Relaxed structures: PdSe2 on PtTe2

In the stack, the two sheets are strained by up to about 3% to share a cell.

The stack (Pd18Pt22Se36Te44), relaxed in r2SCAN+rVV10:
120
Lattice="17.1021 0 0 5.5478 17.429 0 0 0 21.6936" pbc="T T F"
Te 12.624 0.513 6.998
Te 5.884 1.298 6.98
Te 16.228 2.121 6.954
Te 9.478 2.898 6.959
Te 2.748 3.679 6.973
Te 13.116 4.506 6.969
Te 6.344 5.304 6.981
Te 16.705 6.075 6.996
Te 9.952 6.894 6.987
Te 3.218 7.683 7.002
Te 13.586 8.458 7.031
Te 6.841 9.265 7.039
Te 17.185 10.064 7.032
Te 10.45 10.837 7.048
Te 3.717 11.628 7.045
Te 14.075 12.413 7.042
Te 7.334 13.202 7.049
Te 17.707 13.998 7.036
Te 10.95 14.781 7.032
Te 21.29 15.56 7.011
Te 14.566 16.35 6.999
Te 7.844 17.151 6.981
Pt 0.012 0.005 8.354
Pt 10.356 0.793 8.387
Pt 3.633 1.575 8.396
Pt 13.975 2.382 8.376
Pt 7.216 3.171 8.368
Pt 17.585 3.95 8.381
Pt 10.837 4.755 8.352
Pt 4.082 5.544 8.384
Pt 14.456 6.332 8.421
Pt 7.7 7.132 8.418
Pt 18.05 7.926 8.404
Pt 11.317 8.708 8.431
Pt 4.578 9.507 8.443
Pt 15.443 14.258 8.437
Pt 8.691 15.058 8.438
Pt 19.045 15.851 8.444
Pt 12.308 16.633 8.417
Pt 14.933 10.301 8.456
Pt 8.197 11.094 8.468
Pt 18.557 11.887 8.454
Pt 11.813 12.678 8.453
Pt 5.07 13.472 8.454
Te 14.879 0.296 9.789
Te 8.096 1.087 9.796
Te 1.37 1.829 9.77
Te 11.699 2.652 9.756
Te 4.957 3.445 9.801
Te 15.336 4.205 9.809
Te 8.581 4.992 9.761
Te 18.914 5.803 9.781
Te 12.182 6.573 9.807
Te 5.425 7.361 9.821
Te 19.407 9.747 9.831
Te 13.196 14.527 9.83
Te 6.418 15.364 9.812
Te 16.775 16.135 9.846
Te 10.064 16.908 9.837
Te 15.798 8.173 9.851
Te 9.064 8.959 9.86
Te 12.658 10.545 9.851
Te 5.931 11.351 9.876
Te 16.3 12.143 9.872
Te 9.553 12.952 9.876
Te 19.916 13.741 9.87
Se 6.622 2.392 13.12
Se 12.236 8.202 13.13
Se 17.973 8.184 13.125
Se 13.852 11.127 13.117
Se 19.574 11.106 13.131
Se 17.911 14.017 13.138
Se 8.068 16.904 13.119
Se 0.874 2.428 13.172
Se 2.512 5.299 13.215
Se 8.205 5.321 13.236
Se 13.88 5.288 13.181
Se 6.566 8.209 13.204
Se 8.142 11.099 13.171
Se 6.495 13.987 13.176
Se 12.183 14.017 13.182
Se 13.797 16.882 13.156
Se 19.471 16.908 13.218
Se 12.31 2.393 13.258
Pd 14.488 8.887 13.834
Pd 0.297 0.173 13.882
Pd 6.004 0.161 13.864
Pd 11.694 0.157 13.95
Pd 3.136 3.066 13.897
Pd 8.84 3.072 13.913
Pd 5.956 5.976 13.939
Pd 11.648 5.982 13.929
Pd 17.356 5.979 13.916
Pd 3.092 8.875 13.9
Pd 8.799 8.887 13.934
Pd 5.9 11.776 13.925
Pd 11.605 11.787 13.893
Pd 17.317 11.78 13.853
Pd 8.727 14.689 13.891
Pd 14.433 14.673 13.917
Pd 20.139 14.686 13.916
Pd 14.541 3.079 13.956
Se 3.776 0.844 14.624
Se 16.709 9.565 14.617
Se 9.461 0.849 14.669
Se 15.192 0.859 14.697
Se 5.363 3.738 14.663
Se 11.039 3.775 14.74
Se 16.755 3.777 14.742
Se 3.738 6.679 14.727
Se 15.128 6.692 14.653
Se 5.298 9.567 14.708
Se 11.029 9.572 14.681
Se 9.385 12.478 14.672
Se 15.097 12.455 14.673
Se 20.776 12.47 14.689
Se 5.257 15.384 14.674
Se 10.932 15.393 14.691
Se 16.65 15.354 14.68
Se 9.442 6.691 14.754
